Relaxed structures from a DFT study of the reaction H* + H* → H2(g) (recombinative desorption) at an atom of a step's edge and a top atom bonded to it (Si-H and C-H) on H-covered 4H-SiC(000-1) with bilayer steps

They can include metastable forms and reference structures, such as a clean host or a free molecule. Learned potentials proposed many of the starting structures, and made any amorphous part.

A slab (C80H72Si80), relaxed in r2SCAN+rVV10 with the first 96 atoms held:
232
Lattice="12.2996 0 0 0 21.3035 0 0 0 20" pbc="T T F"
H 0 0 6
H 3.075 0 6
H 6.15 0 6
H 9.225 0 6
H 1.537 2.663 6
H 4.612 2.663 6
H 7.687 2.663 6
H 10.762 2.663 6
H 0 5.326 6
H 3.075 5.326 6
H 6.15 5.326 6
H 9.225 5.326 6
H 1.537 7.989 6
H 4.612 7.989 6
H 7.687 7.989 6
H 10.762 7.989 6
H 0 10.652 6
H 3.075 10.652 6
H 6.15 10.652 6
H 9.225 10.652 6
H 1.537 13.315 6
H 4.612 13.315 6
H 7.687 13.315 6
H 10.762 13.315 6
H 0 15.978 6
H 3.075 15.978 6
H 6.15 15.978 6
H 9.225 15.978 6
H 1.537 18.641 6
H 4.612 18.641 6
H 7.687 18.641 6
H 10.762 18.641 6
Si 0 0 7.49
Si 3.075 0 7.49
Si 6.15 0 7.49
Si 9.225 0 7.49
Si 1.537 2.663 7.49
Si 4.612 2.663 7.49
Si 7.687 2.663 7.49
Si 10.762 2.663 7.49
Si 0 5.326 7.49
Si 3.075 5.326 7.49
Si 6.15 5.326 7.49
Si 9.225 5.326 7.49
Si 1.537 7.989 7.49
Si 4.612 7.989 7.49
Si 7.687 7.989 7.49
Si 10.762 7.989 7.49
Si 0 10.652 7.49
Si 3.075 10.652 7.49
Si 6.15 10.652 7.49
Si 9.225 10.652 7.49
Si 1.537 13.315 7.49
Si 4.612 13.315 7.49
Si 7.687 13.315 7.49
Si 10.762 13.315 7.49
Si 0 15.978 7.49
Si 3.075 15.978 7.49
Si 6.15 15.978 7.49
Si 9.225 15.978 7.49
Si 1.537 18.641 7.49
Si 4.612 18.641 7.49
Si 7.687 18.641 7.49
Si 10.762 18.641 7.49
C 0 1.775 8.117
C 3.075 1.775 8.117
C 6.15 1.775 8.117
C 9.225 1.775 8.117
C 1.537 4.438 8.117
C 4.612 4.438 8.117
C 7.687 4.438 8.117
C 10.762 4.438 8.117
C 0 7.101 8.117
C 3.075 7.101 8.117
C 6.15 7.101 8.117
C 9.225 7.101 8.117
C 1.537 9.764 8.117
C 4.612 9.764 8.117
C 7.687 9.764 8.117
C 10.762 9.764 8.117
C 0 12.427 8.117
C 3.075 12.427 8.117
C 6.15 12.427 8.117
C 9.225 12.427 8.117
C 1.537 15.09 8.117
C 4.612 15.09 8.117
C 7.687 15.09 8.117
C 10.762 15.09 8.117
C 0 17.753 8.117
C 3.075 17.753 8.117
C 6.15 17.753 8.117
C 9.225 17.753 8.117
C 1.537 20.416 8.117
C 4.612 20.416 8.117
C 7.687 20.416 8.117
C 10.762 20.416 8.117
Si 0 1.779 10.002
Si 3.075 1.779 10.002
Si 6.15 1.779 10.002
Si 9.225 1.779 10.002
Si 1.537 4.441 9.998
Si 4.612 4.441 9.998
Si 7.687 4.441 9.998
Si 10.762 4.441 9.998
Si 0 7.103 10
Si 3.075 7.103 10
Si 6.15 7.103 10
Si 9.225 7.103 10
Si 1.537 9.76 10
Si 4.612 9.76 10
Si 7.687 9.76 10
Si 10.762 9.76 10
Si 0 12.422 9.999
Si 3.075 12.422 9.999
Si 6.15 12.422 9.999
Si 9.225 12.422 9.999
Si 1.537 15.089 10.008
Si 4.612 15.088 10.008
Si 7.687 15.088 10.008
Si 10.762 15.088 10.008
Si 0 17.746 10.014
Si 3.075 17.746 10.014
Si 6.15 17.746 10.014
Si 9.225 17.746 10.014
Si 1.538 20.422 9.986
Si 4.613 20.422 9.986
Si 7.687 20.422 9.986
Si 10.762 20.422 9.986
C 1.538 0.889 10.591
C 4.612 0.889 10.591
C 7.687 0.889 10.591
C 10.762 0.889 10.591
C 0 3.555 10.591
C 3.075 3.555 10.591
C 6.15 3.555 10.591
C 9.225 3.555 10.591
C 1.537 6.216 10.583
C 4.612 6.216 10.583
C 7.687 6.216 10.583
C 10.762 6.216 10.583
C 0 8.874 10.632
C 3.075 8.874 10.632
C 6.15 8.874 10.632
C 9.224 8.874 10.632
C 1.538 11.533 10.63
C 4.612 11.533 10.63
C 7.687 11.533 10.63
C 10.762 11.532 10.63
C 0 14.194 10.628
C 3.075 14.194 10.629
C 6.15 14.194 10.629
C 9.225 14.194 10.629
C 0 19.537 10.567
C 3.075 19.537 10.567
C 6.15 19.537 10.568
C 9.225 19.537 10.567
C 1.537 16.866 10.664
C 4.613 16.866 10.664
C 7.687 16.866 10.664
C 10.762 16.866 10.664
H 1.538 0.883 11.692
H 4.612 0.883 11.692
H 7.687 0.883 11.692
H 10.762 0.883 11.692
H 0 3.558 11.692
H 3.075 3.558 11.693
H 6.15 3.559 11.692
H 9.225 3.558 11.692
H 1.537 6.2 11.682
H 4.613 6.2 11.682
H 7.687 6.2 11.682
H 10.762 6.2 11.682
H 0 19.584 11.661
H 3.075 19.584 11.661
H 6.15 19.584 11.661
H 9.225 19.584 11.661
Si 0 8.868 12.513
Si 3.075 8.868 12.513
Si 6.15 8.868 12.513
Si 9.224 8.868 12.513
Si 1.537 11.516 12.52
Si 4.612 11.516 12.521
Si 7.687 11.516 12.52
Si 10.762 11.516 12.52
Si 0 14.173 12.516
Si 3.075 14.173 12.517
Si 6.15 14.173 12.517
Si 9.225 14.173 12.517
Si 1.537 16.842 12.564
Si 4.612 16.842 12.564
Si 7.687 16.842 12.565
Si 10.762 16.842 12.564
H 0 7.466 13.038
H 3.075 7.466 13.039
H 6.15 7.466 13.038
H 9.224 7.466 13.039
C 1.537 9.735 13.121
C 4.612 9.736 13.121
C 7.687 9.736 13.121
C 10.762 9.735 13.121
C 0 12.397 13.117
C 3.075 12.397 13.117
C 6.15 12.397 13.117
C 9.225 12.397 13.117
C 1.537 15.049 13.115
C 4.612 15.049 13.115
C 7.687 15.049 13.115
C 10.762 15.049 13.115
C 0 17.6 13.313
C 3.075 17.6 13.313
C 6.15 17.6 13.313
C 9.225 17.6 13.313
H 0 18.691 13.299
H 3.075 18.69 13.299
H 6.149 18.691 13.299
H 9.225 18.691 13.299
H 1.538 9.738 14.221
H 4.612 9.738 14.221
H 7.687 9.738 14.22
H 10.762 9.738 14.22
H 0 12.405 14.217
H 3.074 12.405 14.218
H 6.15 12.405 14.218
H 9.225 12.405 14.218
H 1.537 15.038 14.216
H 4.612 15.038 14.216
H 7.688 15.038 14.216
H 10.762 15.037 14.216
H 0 17.301 14.37
H 3.074 17.3 14.37
H 6.149 17.302 14.37
H 9.225 17.301 14.37

A slab (C80H70Si80), relaxed in r2SCAN+rVV10 with the first 96 atoms held:
230
Lattice="12.2996 0 0 0 21.3035 0 0 0 20" pbc="T T F"
H 0 0 6
H 3.075 0 6
H 6.15 0 6
H 9.225 0 6
H 1.537 2.663 6
H 4.612 2.663 6
H 7.687 2.663 6
H 10.762 2.663 6
H 0 5.326 6
H 3.075 5.326 6
H 6.15 5.326 6
H 9.225 5.326 6
H 1.537 7.989 6
H 4.612 7.989 6
H 7.687 7.989 6
H 10.762 7.989 6
H 0 10.652 6
H 3.075 10.652 6
H 6.15 10.652 6
H 9.225 10.652 6
H 1.537 13.315 6
H 4.612 13.315 6
H 7.687 13.315 6
H 10.762 13.315 6
H 0 15.978 6
H 3.075 15.978 6
H 6.15 15.978 6
H 9.225 15.978 6
H 1.537 18.641 6
H 4.612 18.641 6
H 7.687 18.641 6
H 10.762 18.641 6
Si 0 0 7.49
Si 3.075 0 7.49
Si 6.15 0 7.49
Si 9.225 0 7.49
Si 1.537 2.663 7.49
Si 4.612 2.663 7.49
Si 7.687 2.663 7.49
Si 10.762 2.663 7.49
Si 0 5.326 7.49
Si 3.075 5.326 7.49
Si 6.15 5.326 7.49
Si 9.225 5.326 7.49
Si 1.537 7.989 7.49
Si 4.612 7.989 7.49
Si 7.687 7.989 7.49
Si 10.762 7.989 7.49
Si 0 10.652 7.49
Si 3.075 10.652 7.49
Si 6.15 10.652 7.49
Si 9.225 10.652 7.49
Si 1.537 13.315 7.49
Si 4.612 13.315 7.49
Si 7.687 13.315 7.49
Si 10.762 13.315 7.49
Si 0 15.978 7.49
Si 3.075 15.978 7.49
Si 6.15 15.978 7.49
Si 9.225 15.978 7.49
Si 1.537 18.641 7.49
Si 4.612 18.641 7.49
Si 7.687 18.641 7.49
Si 10.762 18.641 7.49
C 0 1.775 8.117
C 3.075 1.775 8.117
C 6.15 1.775 8.117
C 9.225 1.775 8.117
C 1.537 4.438 8.117
C 4.612 4.438 8.117
C 7.687 4.438 8.117
C 10.762 4.438 8.117
C 0 7.101 8.117
C 3.075 7.101 8.117
C 6.15 7.101 8.117
C 9.225 7.101 8.117
C 1.537 9.764 8.117
C 4.612 9.764 8.117
C 7.687 9.764 8.117
C 10.762 9.764 8.117
C 0 12.427 8.117
C 3.075 12.427 8.117
C 6.15 12.427 8.117
C 9.225 12.427 8.117
C 1.537 15.09 8.117
C 4.612 15.09 8.117
C 7.687 15.09 8.117
C 10.762 15.09 8.117
C 0 17.753 8.117
C 3.075 17.753 8.117
C 6.15 17.753 8.117
C 9.225 17.753 8.117
C 1.537 20.416 8.117
C 4.612 20.416 8.117
C 7.687 20.416 8.117
C 10.762 20.416 8.117
Si 0 1.778 10.002
Si 3.075 1.779 10.002
Si 6.149 1.778 10.002
Si 9.225 1.778 10.002
Si 1.537 4.442 9.999
Si 4.611 4.441 10
Si 7.688 4.438 9.999
Si 10.763 4.44 9.998
Si 0.002 7.104 10
Si 3.07 7.11 10.001
Si 6.151 7.095 9.998
Si 9.228 7.101 9.999
Si 1.537 9.76 10
Si 4.585 9.773 10.004
Si 7.707 9.764 9.99
Si 10.769 9.761 9.999
Si 0.004 12.422 9.999
Si 3.077 12.422 10.003
Si 6.139 12.423 10.001
Si 9.229 12.425 9.997
Si 1.539 15.088 10.009
Si 4.612 15.088 10.009
Si 7.686 15.089 10.008
Si 10.764 15.089 10.008
Si 0.001 17.746 10.015
Si 3.075 17.745 10.015
Si 6.15 17.745 10.014
Si 9.225 17.745 10.014
Si 1.538 20.421 9.986
Si 4.612 20.421 9.986
Si 7.687 20.421 9.986
Si 10.762 20.421 9.986
C 1.538 0.889 10.591
C 4.612 0.889 10.591
C 7.687 0.889 10.59
C 10.762 0.888 10.591
C 0 3.554 10.591
C 3.075 3.555 10.592
C 6.149 3.555 10.592
C 9.225 3.554 10.592
C 1.537 6.214 10.583
C 4.613 6.22 10.586
C 7.687 6.216 10.586
C 10.763 6.215 10.582
C -0.001 8.872 10.631
C 3.063 8.871 10.623
C 6.158 8.871 10.623
C 9.229 8.872 10.63
C 1.537 11.533 10.63
C 4.609 11.544 10.644
C 7.689 11.534 10.628
C 10.763 11.532 10.629
C 0 14.194 10.629
C 3.075 14.196 10.63
C 6.15 14.195 10.628
C 9.226 14.194 10.629
C 0 19.536 10.567
C 3.075 19.536 10.568
C 6.15 19.536 10.567
C 9.225 19.536 10.567
C 1.538 16.866 10.664
C 4.613 16.866 10.664
C 7.688 16.866 10.663
C 10.763 16.866 10.664
H 1.538 0.883 11.692
H 4.612 0.883 11.692
H 7.687 0.882 11.692
H 10.762 0.882 11.692
H 0 3.558 11.693
H 3.074 3.558 11.693
H 6.15 3.555 11.693
H 9.226 3.557 11.693
H 1.539 6.203 11.682
H 4.607 6.21 11.687
H 7.69 6.202 11.687
H 10.765 6.199 11.682
H 0 19.583 11.661
H 3.075 19.583 11.662
H 6.15 19.582 11.662
H 9.225 19.583 11.662
Si 6.089 9.189 12.426
Si 0.011 8.865 12.514
Si 3.108 8.883 12.526
Si 9.234 8.862 12.506
Si 1.541 11.508 12.522
Si 7.695 11.544 12.513
Si 10.771 11.513 12.519
Si 0.003 14.169 12.517
Si 3.079 14.164 12.518
Si 6.148 14.17 12.516
Si 9.227 14.176 12.516
Si 4.609 11.477 12.576
Si 1.54 16.838 12.565
Si 4.613 16.839 12.565
Si 7.688 16.841 12.564
Si 10.764 16.841 12.565
H 3.064 7.466 13.008
H 9.226 7.463 13.035
H 12.296 7.461 13.033
C 1.543 9.732 13.116
C 7.689 9.724 13.121
C 10.763 9.732 13.12
C 0.003 12.395 13.116
C 3.072 12.392 13.127
C 6.156 12.396 13.122
C 9.235 12.395 13.119
C 1.541 15.045 13.115
C 4.613 15.046 13.115
C 7.688 15.047 13.114
C 10.765 15.048 13.116
C 4.603 9.719 13.153
C 0.002 17.598 13.313
C 3.076 17.599 13.313
C 6.15 17.599 13.312
C 9.226 17.6 13.312
H 0.004 18.688 13.297
H 3.076 18.689 13.296
H 6.15 18.69 13.295
H 9.225 18.69 13.296
H 1.557 9.737 14.215
H 10.765 9.734 14.219
H 7.627 9.754 14.214
H 0.004 12.401 14.217
H 3.059 12.393 14.226
H 6.171 12.404 14.222
H 9.229 12.403 14.219
H 1.539 15.033 14.216
H 4.614 15.033 14.216
H 7.687 15.035 14.214
H 10.764 15.037 14.216
H 0.001 17.302 14.37
H 3.076 17.303 14.37
H 6.15 17.303 14.369
H 9.226 17.303 14.369
